Relaxed crystal structures

NiGe (Pnma), no spin, relaxed in r2SCAN:
{"group": "Pnma", "cell": {"a": 5.295, "b": 3.464, "c": 5.794}, "sites": [["Ni", "4c", 0.0053, 0.25, 0.1925], ["Ge", "4c", 0.1904, 0.25, 0.5869]]}

La2Ni3As4 (C222), relaxed in r2SCAN:
{"group": "C222", "cell": {"a": 5.848, "b": 9.811, "c": 5.853}, "sites": [["La", "4k", 0.25, 0.25, 0.752], ["Ni", "2b", 0, 0.5, 0], ["Ni", "2c", 0.5, 0, 0.5], ["Ni", "2d", 0, 0, 0.5], ["As", "8l", 0.2436, 0.1127, 0.2459]]}

LaNiGe (Pnma), relaxed in r2SCAN:
{"group": "Pnma", "cell": {"a": 7.53, "b": 4.505, "c": 6.895}, "sites": [["La", "4c", 0.9714, 0.25, 0.6864], ["Ni", "4c", 0.1681, 0.25, 0.0823], ["Ge", "4c", 0.3197, 0.25, 0.3995]]}

LaNi4Ga2As2 (I4/mmm), relaxed in r2SCAN:
{"group": "I4/mmm", "cell": {"a": 4.046, "c": 16.668}, "sites": [["La", "2a", 0, 0, 0], ["Ni", "8g", 0, 0.5, 0.164], ["Ga", "4e", 0, 0, 0.2437], ["As", "4e", 0, 0, 0.4121]]}

Ni4GaGe (Pmn21), relaxed in r2SCAN:
{"group": "Pmn2_1", "cell": {"a": 3.769, "b": 5.005, "c": 7.273}, "sites": [["Ni", "2a", 0, 0.8075, 0.207], ["Ni", "2a", 0, 0.3085, 0.2704], ["Ni", "2a", 0, 0.9094, 0.5541], ["Ni", "2a", 0, 0.4213, 0.9256], ["Ge", "2a", 0, 0.4417, 0.598], ["Ga", "2a", 0, 0.9477, 0.8809]]}

Ni4GaAs (Pmn21), no spin, relaxed in r2SCAN:
{"group": "Pmn2_1", "cell": {"a": 3.795, "b": 5.124, "c": 7.183}, "sites": [["Ni", "2a", 0, 0.7951, 0.207], ["Ni", "2a", 0, 0.2905, 0.2945], ["Ni", "2a", 0, 0.8983, 0.5628], ["Ni", "2a", 0, 0.4357, 0.9387], ["As", "2a", 0, 0.4537, 0.613], ["Ga", "2a", 0, 0.9715, 0.8885]]}

LaNi2B2 (I4/mmm), no spin, relaxed in r2SCAN:
{"group": "I4/mmm", "cell": {"a": 3.582, "c": 10.485}, "sites": [["La", "2a", 0, 0, 0], ["Ni", "4d", 0, 0.5, 0.25], ["B", "4e", 0, 0, 0.3361]]}
